Relaxed surfaces of FeReIr2 (P4/mmm)

Miller indices refer to the conventional cell with roughly a = 2.7 Å, c = 7.4 Å. A slab's termination, or an adsorbate's site, needn't be the most stable one. Unless it was free, the lattice is the bulk crystal's, which may come from another functional.

A (102) slab (8 Fe, 16 Ir and 8 Re atoms), relaxed in r2SCAN:
32
Lattice="2.7347 0 0 0 18.4791 0 0 0 21.1341" pbc="T T F"
Ir 1.367 0.701 7.264
Re 0 2.983 7.342
Fe 0 7.595 7.347
Ir 1.367 9.941 7.264
Re 0 12.223 7.342
Fe 0 16.834 7.347
Ir 1.367 5.34 7.377
Ir 1.367 14.58 7.377
Re 0 1.387 9.374
Ir 1.367 3.654 9.445
Re 0 10.627 9.374
Ir 1.367 12.894 9.445
Fe 0 5.976 9.49
Ir 1.367 8.298 9.49
Fe 0 15.215 9.49
Ir 1.367 17.537 9.49
Ir 1.367 2.087 11.644
Fe 0 4.409 11.644
Ir 1.367 11.327 11.644
Fe 0 13.649 11.644
Ir 1.367 6.731 11.689
Ir 1.367 15.97 11.689
Re 0 8.998 11.76
Re 0 18.237 11.76
Fe 0 2.79 13.787
Ir 1.367 5.045 13.757
Re 0 7.402 13.792
Fe 0 12.03 13.787
Ir 1.367 14.284 13.757
Re 0 16.641 13.792
Ir 1.367 0.444 13.87
Ir 1.367 9.684 13.87

A (102) slab with N added as an adsorbate (24 Fe, 48 Ir, 1 N and 24 Re atoms, net moment 0.4 μB), relaxed in r2SCAN with the first 48 atoms held:
97
Lattice="8.2042 0 0 0 18.4791 0 0 0 21.1341" pbc="T T F"
Ir 1.367 0.701 6.014
Ir 4.102 0.701 6.014
Ir 6.837 0.701 6.014
Ir 1.367 9.941 6.014
Ir 4.102 9.941 6.014
Ir 6.837 9.941 6.014
Re 0 2.983 6.092
Re 2.735 2.983 6.092
Re 5.469 2.983 6.092
Ir 1.367 5.34 6.127
Ir 4.102 5.34 6.127
Ir 6.837 5.34 6.127
Fe 0 7.595 6.097
Fe 2.735 7.595 6.097
Fe 5.469 7.595 6.097
Re 0 12.223 6.092
Re 2.735 12.223 6.092
Re 5.469 12.223 6.092
Ir 1.367 14.58 6.127
Ir 4.102 14.58 6.127
Ir 6.837 14.58 6.127
Fe 0 16.834 6.097
Fe 2.735 16.834 6.097
Fe 5.469 16.834 6.097
Re 0 1.387 8.124
Re 2.735 1.387 8.124
Re 5.469 1.387 8.124
Re 0 10.627 8.124
Re 2.735 10.627 8.124
Re 5.469 10.627 8.124
Ir 1.367 3.654 8.195
Ir 4.102 3.654 8.195
Ir 6.837 3.654 8.195
Fe 0 5.976 8.24
Fe 2.735 5.976 8.24
Fe 5.469 5.976 8.24
Ir 1.367 8.298 8.24
Ir 4.102 8.298 8.24
Ir 6.837 8.298 8.24
Ir 1.367 12.894 8.195
Ir 4.102 12.894 8.195
Ir 6.837 12.894 8.195
Fe 0 15.215 8.24
Fe 2.735 15.215 8.24
Fe 5.469 15.215 8.24
Ir 1.367 17.537 8.24
Ir 4.102 17.537 8.24
Ir 6.837 17.537 8.24
Ir 1.37 2.092 10.396
Ir 4.1 2.092 10.396
Ir 6.837 2.086 10.384
Fe 0.002 4.416 10.399
Fe 2.735 4.394 10.445
Fe 5.467 4.416 10.399
Ir 6.837 6.746 10.443
Ir 1.368 11.339 10.392
Ir 4.101 11.339 10.392
Ir 6.837 11.336 10.392
Fe 2.735 13.657 10.39
Fe 5.471 13.657 10.39
Fe 8.203 13.657 10.39
Ir 1.367 15.972 10.436
Ir 4.102 15.972 10.436
Ir 6.837 15.973 10.437
Ir 1.376 6.711 10.47
Ir 4.094 6.711 10.47
Re 0.004 9.007 10.505
Re 2.735 9.011 10.514
Re 5.466 9.007 10.505
Re 0.002 18.239 10.506
Re 2.735 18.244 10.507
Re 5.468 18.239 10.506
Fe 0.004 2.781 12.487
Fe 5.465 2.781 12.487
Ir 6.837 5.071 12.504
Re 5.485 7.449 12.549
Re 8.189 7.449 12.549
Fe 2.735 12.049 12.547
Fe 5.471 12.054 12.537
Fe 8.203 12.054 12.537
Ir 1.366 14.288 12.505
Ir 4.103 14.288 12.505
Ir 6.837 14.295 12.508
Re 2.735 16.639 12.537
Re 5.471 16.642 12.538
Re 8.203 16.642 12.538
Ir 1.37 0.435 12.619
Ir 4.099 0.435 12.619
Ir 6.837 0.446 12.612
Fe 2.735 2.77 12.634
Ir 1.321 5.1 12.623
Ir 4.148 5.1 12.623
Re 2.735 7.517 12.563
Ir 1.356 9.728 12.617
Ir 4.113 9.728 12.617
Ir 6.837 9.727 12.616
N 2.735 4.325 13.649

A (102) slab with N added as an adsorbate (24 Fe, 48 Ir, 1 N and 24 Re atoms, net moment 0.5 μB), relaxed in r2SCAN with the first 48 atoms held:
97
Lattice="8.2042 0 0 0 18.4791 0 0 0 21.1341" pbc="T T F"
Ir 1.367 0.701 6.014
Ir 4.102 0.701 6.014
Ir 6.837 0.701 6.014
Ir 1.367 9.941 6.014
Ir 4.102 9.941 6.014
Ir 6.837 9.941 6.014
Re 0 2.983 6.092
Re 2.735 2.983 6.092
Re 5.469 2.983 6.092
Ir 1.367 5.34 6.127
Ir 4.102 5.34 6.127
Ir 6.837 5.34 6.127
Fe 0 7.595 6.097
Fe 2.735 7.595 6.097
Fe 5.469 7.595 6.097
Re 0 12.223 6.092
Re 2.735 12.223 6.092
Re 5.469 12.223 6.092
Ir 1.367 14.58 6.127
Ir 4.102 14.58 6.127
Ir 6.837 14.58 6.127
Fe 0 16.834 6.097
Fe 2.735 16.834 6.097
Fe 5.469 16.834 6.097
Re 0 1.387 8.124
Re 2.735 1.387 8.124
Re 5.469 1.387 8.124
Re 0 10.627 8.124
Re 2.735 10.627 8.124
Re 5.469 10.627 8.124
Ir 1.367 3.654 8.195
Ir 4.102 3.654 8.195
Ir 6.837 3.654 8.195
Fe 0 5.976 8.24
Fe 2.735 5.976 8.24
Fe 5.469 5.976 8.24
Ir 1.367 8.298 8.24
Ir 4.102 8.298 8.24
Ir 6.837 8.298 8.24
Ir 1.367 12.894 8.195
Ir 4.102 12.894 8.195
Ir 6.837 12.894 8.195
Fe 0 15.215 8.24
Fe 2.735 15.215 8.24
Fe 5.469 15.215 8.24
Ir 1.367 17.537 8.24
Ir 4.102 17.537 8.24
Ir 6.837 17.537 8.24
Ir 1.367 2.077 10.405
Ir 4.095 2.092 10.402
Ir 6.844 2.092 10.402
Fe 0.028 4.4 10.444
Fe 2.707 4.4 10.444
Fe 5.469 4.417 10.371
Ir 1.367 6.724 10.444
Ir 4.099 6.738 10.431
Ir 6.84 6.738 10.431
Ir 1.367 11.331 10.4
Ir 4.102 11.333 10.399
Ir 6.837 11.333 10.399
Fe 0 13.65 10.388
Fe 2.735 13.65 10.388
Fe 5.469 13.651 10.385
Ir 1.367 15.967 10.433
Ir 4.103 15.966 10.431
Ir 6.836 15.966 10.431
Re 0.003 9.003 10.508
Re 2.732 9.003 10.508
Re 5.469 9.008 10.502
Re 2.739 18.236 10.505
Re 5.469 18.236 10.512
Re 8.2 18.236 10.505
Fe 5.469 2.77 12.519
Ir 4.135 5.056 12.489
Ir 6.804 5.056 12.489
Re 2.753 7.408 12.539
Re 5.469 7.416 12.532
Re 8.186 7.408 12.539
Fe 0.001 12.025 12.548
Fe 2.733 12.025 12.548
Fe 5.469 12.026 12.544
Ir 1.367 14.272 12.5
Ir 4.103 14.273 12.501
Ir 6.836 14.273 12.501
Re 2.74 16.622 12.535
Re 5.469 16.621 12.534
Re 8.199 16.622 12.535
Ir 1.367 0.381 12.622
Ir 4.097 0.427 12.619
Ir 6.841 0.427 12.619
Fe 2.758 2.737 12.632
Fe 8.181 2.737 12.632
Ir 1.367 9.686 12.619
Ir 4.104 9.696 12.617
Ir 6.835 9.696 12.617
Ir 1.367 5.125 12.652
N 1.367 3.48 13.59

A (102) slab with N added as an adsorbate (24 Fe, 48 Ir, 1 N and 24 Re atoms, net moment 1 μB), relaxed in r2SCAN with the first 48 atoms held:
97
Lattice="8.2042 0 0 0 18.4791 0 0 0 21.1341" pbc="T T F"
Ir 1.367 0.701 6.014
Ir 4.102 0.701 6.014
Ir 6.837 0.701 6.014
Ir 1.367 9.941 6.014
Ir 4.102 9.941 6.014
Ir 6.837 9.941 6.014
Re 0 2.983 6.092
Re 2.735 2.983 6.092
Re 5.469 2.983 6.092
Ir 1.367 5.34 6.127
Ir 4.102 5.34 6.127
Ir 6.837 5.34 6.127
Fe 0 7.595 6.097
Fe 2.735 7.595 6.097
Fe 5.469 7.595 6.097
Re 0 12.223 6.092
Re 2.735 12.223 6.092
Re 5.469 12.223 6.092
Ir 1.367 14.58 6.127
Ir 4.102 14.58 6.127
Ir 6.837 14.58 6.127
Fe 0 16.834 6.097
Fe 2.735 16.834 6.097
Fe 5.469 16.834 6.097
Re 0 1.387 8.124
Re 2.735 1.387 8.124
Re 5.469 1.387 8.124
Re 0 10.627 8.124
Re 2.735 10.627 8.124
Re 5.469 10.627 8.124
Ir 1.367 3.654 8.195
Ir 4.102 3.654 8.195
Ir 6.837 3.654 8.195
Fe 0 5.976 8.24
Fe 2.735 5.976 8.24
Fe 5.469 5.976 8.24
Ir 1.367 8.298 8.24
Ir 4.102 8.298 8.24
Ir 6.837 8.298 8.24
Ir 1.367 12.894 8.195
Ir 4.102 12.894 8.195
Ir 6.837 12.894 8.195
Fe 0 15.215 8.24
Fe 2.735 15.215 8.24
Fe 5.469 15.215 8.24
Ir 1.367 17.537 8.24
Ir 4.102 17.537 8.24
Ir 6.837 17.537 8.24
Ir 1.367 2.092 10.395
Ir 4.097 2.086 10.398
Ir 6.842 2.086 10.398
Fe 2.738 4.412 10.397
Fe 5.469 4.412 10.396
Fe 8.201 4.412 10.397
Ir 1.367 6.74 10.436
Ir 4.103 6.737 10.438
Ir 6.836 6.737 10.438
Ir 1.367 11.333 10.4
Ir 4.102 11.334 10.399
Ir 6.837 11.334 10.399
Fe 0.003 13.652 10.388
Fe 2.731 13.652 10.388
Fe 5.469 13.657 10.38
Ir 1.367 15.961 10.429
Ir 4.101 15.976 10.433
Ir 6.837 15.976 10.433
Re 0 9.006 10.507
Re 2.734 9.006 10.507
Re 5.469 9.007 10.507
Re 0.006 18.247 10.518
Re 2.728 18.247 10.518
Re 5.469 18.244 10.505
Fe 5.469 2.806 12.514
Ir 1.367 5.087 12.495
Ir 4.098 5.051 12.504
Ir 6.841 5.051 12.504
Re 2.739 7.415 12.538
Re 5.469 7.41 12.538
Re 8.2 7.415 12.538
Fe 0.001 12.03 12.546
Fe 2.733 12.03 12.546
Fe 5.469 12.026 12.543
Ir 1.367 14.283 12.505
Ir 4.105 14.273 12.495
Ir 6.834 14.273 12.495
Re 2.743 16.628 12.533
Re 5.469 16.618 12.537
Re 8.196 16.628 12.533
Ir 4.13 0.438 12.614
Ir 6.808 0.438 12.614
Fe 0.005 2.803 12.633
Fe 2.73 2.803 12.633
Ir 1.367 9.692 12.619
Ir 4.103 9.693 12.618
Ir 6.836 9.693 12.618
Ir 1.367 0.391 12.673
N 1.367 2.077 13.631

A (102) slab with O added as an adsorbate (24 Fe, 48 Ir, 1 O and 24 Re atoms), relaxed in r2SCAN with the first 48 atoms held:
97
Lattice="8.2042 0 0 0 18.4791 0 0 0 21.1341" pbc="T T F"
Ir 1.367 0.701 6.014
Ir 4.102 0.701 6.014
Ir 6.837 0.701 6.014
Ir 1.367 9.941 6.014
Ir 4.102 9.941 6.014
Ir 6.837 9.941 6.014
Re 0 2.983 6.092
Re 2.735 2.983 6.092
Re 5.469 2.983 6.092
Ir 1.367 5.34 6.127
Ir 4.102 5.34 6.127
Ir 6.837 5.34 6.127
Fe 0 7.595 6.097
Fe 2.735 7.595 6.097
Fe 5.469 7.595 6.097
Re 0 12.223 6.092
Re 2.735 12.223 6.092
Re 5.469 12.223 6.092
Ir 1.367 14.58 6.127
Ir 4.102 14.58 6.127
Ir 6.837 14.58 6.127
Fe 0 16.834 6.097
Fe 2.735 16.834 6.097
Fe 5.469 16.834 6.097
Re 0 1.387 8.124
Re 2.735 1.387 8.124
Re 5.469 1.387 8.124
Re 0 10.627 8.124
Re 2.735 10.627 8.124
Re 5.469 10.627 8.124
Ir 1.367 3.654 8.195
Ir 4.102 3.654 8.195
Ir 6.837 3.654 8.195
Fe 0 5.976 8.24
Fe 2.735 5.976 8.24
Fe 5.469 5.976 8.24
Ir 1.367 8.298 8.24
Ir 4.102 8.298 8.24
Ir 6.837 8.298 8.24
Ir 1.367 12.894 8.195
Ir 4.102 12.894 8.195
Ir 6.837 12.894 8.195
Fe 0 15.215 8.24
Fe 2.735 15.215 8.24
Fe 5.469 15.215 8.24
Ir 1.367 17.537 8.24
Ir 4.102 17.537 8.24
Ir 6.837 17.537 8.24
Ir 1.367 2.093 10.394
Ir 4.1 2.092 10.396
Ir 6.839 2.092 10.396
Fe 0 4.413 10.385
Fe 2.735 4.413 10.385
Fe 5.469 4.411 10.37
Ir 1.367 6.715 10.447
Ir 1.367 11.34 10.393
Ir 4.103 11.33 10.396
Ir 6.836 11.33 10.396
Fe 2.738 13.655 10.39
Fe 5.469 13.655 10.39
Fe 8.201 13.655 10.39
Ir 1.367 15.973 10.437
Ir 4.103 15.975 10.437
Ir 6.836 15.975 10.437
Ir 4.087 6.736 10.456
Ir 6.852 6.736 10.456
Re 0.005 8.995 10.51
Re 2.73 8.995 10.51
Re 5.469 8.995 10.492
Re 0.002 18.241 10.507
Re 2.733 18.241 10.507
Re 5.469 18.243 10.508
Fe 2.741 2.78 12.543
Fe 5.469 2.764 12.542
Fe 8.198 2.78 12.543
Ir 1.367 4.928 12.521
Ir 4.133 5.01 12.481
Ir 6.806 5.01 12.481
Re 5.469 7.412 12.541
Fe 2.743 12.051 12.54
Fe 5.469 12.056 12.532
Fe 8.195 12.051 12.54
Ir 1.367 14.287 12.504
Ir 4.103 14.294 12.507
Ir 6.836 14.294 12.507
Re 0.001 16.643 12.539
Re 2.734 16.643 12.539
Re 5.469 16.645 12.538
Ir 1.367 0.44 12.621
Ir 4.1 0.444 12.619
Ir 6.839 0.444 12.619
Re 2.806 7.453 12.591
Re 8.133 7.453 12.591
Ir 4.109 9.697 12.612
Ir 6.83 9.697 12.612
Ir 1.367 9.781 12.599
O 1.367 6.675 13.716

A (102) slab with O added as an adsorbate (24 Fe, 48 Ir, 1 O and 24 Re atoms, net moment 0.1 μB), relaxed in r2SCAN with the first 48 atoms held:
97
Lattice="8.2042 0 0 0 18.4791 0 0 0 21.1341" pbc="T T F"
Ir 1.367 0.701 6.014
Ir 4.102 0.701 6.014
Ir 6.837 0.701 6.014
Ir 1.367 9.941 6.014
Ir 4.102 9.941 6.014
Ir 6.837 9.941 6.014
Re 0 2.983 6.092
Re 2.735 2.983 6.092
Re 5.469 2.983 6.092
Ir 1.367 5.34 6.127
Ir 4.102 5.34 6.127
Ir 6.837 5.34 6.127
Fe 0 7.595 6.097
Fe 2.735 7.595 6.097
Fe 5.469 7.595 6.097
Re 0 12.223 6.092
Re 2.735 12.223 6.092
Re 5.469 12.223 6.092
Ir 1.367 14.58 6.127
Ir 4.102 14.58 6.127
Ir 6.837 14.58 6.127
Fe 0 16.834 6.097
Fe 2.735 16.834 6.097
Fe 5.469 16.834 6.097
Re 0 1.387 8.124
Re 2.735 1.387 8.124
Re 5.469 1.387 8.124
Re 0 10.627 8.124
Re 2.735 10.627 8.124
Re 5.469 10.627 8.124
Ir 1.367 3.654 8.195
Ir 4.102 3.654 8.195
Ir 6.837 3.654 8.195
Fe 0 5.976 8.24
Fe 2.735 5.976 8.24
Fe 5.469 5.976 8.24
Ir 1.367 8.298 8.24
Ir 4.102 8.298 8.24
Ir 6.837 8.298 8.24
Ir 1.367 12.894 8.195
Ir 4.102 12.894 8.195
Ir 6.837 12.894 8.195
Fe 0 15.215 8.24
Fe 2.735 15.215 8.24
Fe 5.469 15.215 8.24
Ir 1.367 17.537 8.24
Ir 4.102 17.537 8.24
Ir 6.837 17.537 8.24
Ir 1.367 2.075 10.405
Ir 4.091 2.094 10.407
Ir 6.847 2.094 10.407
Fe 0.029 4.404 10.442
Fe 2.706 4.404 10.442
Fe 5.469 4.414 10.378
Ir 1.367 6.731 10.447
Ir 4.099 6.738 10.431
Ir 6.84 6.738 10.431
Ir 1.367 11.333 10.399
Ir 4.102 11.335 10.399
Ir 6.837 11.335 10.399
Fe 0 13.652 10.386
Fe 2.735 13.652 10.386
Fe 5.469 13.653 10.383
Ir 1.367 15.966 10.432
Ir 4.104 15.966 10.428
Ir 6.835 15.966 10.428
Re 0.002 9.008 10.505
Re 2.732 9.008 10.505
Re 5.469 9.011 10.502
Re 2.738 18.235 10.504
Re 5.469 18.238 10.51
Re 8.201 18.235 10.504
Fe 5.469 2.773 12.525
Ir 4.128 5.061 12.494
Ir 6.811 5.061 12.494
Re 2.744 7.408 12.533
Re 5.469 7.417 12.53
Re 8.195 7.408 12.533
Fe 5.469 12.026 12.547
Ir 1.367 14.268 12.499
Ir 4.103 14.271 12.499
Ir 6.836 14.271 12.499
Re 2.742 16.618 12.533
Re 5.469 16.619 12.533
Re 8.197 16.618 12.533
Ir 1.367 0.372 12.621
Ir 4.097 0.424 12.619
Ir 6.841 0.424 12.619
Fe 2.768 2.739 12.624
Fe 8.17 2.739 12.624
Ir 1.367 5.164 12.629
Ir 1.367 9.69 12.618
Ir 4.106 9.699 12.617
Ir 6.833 9.699 12.617
Fe 0.002 12.025 12.551
Fe 2.733 12.025 12.551
O 1.367 3.436 13.677
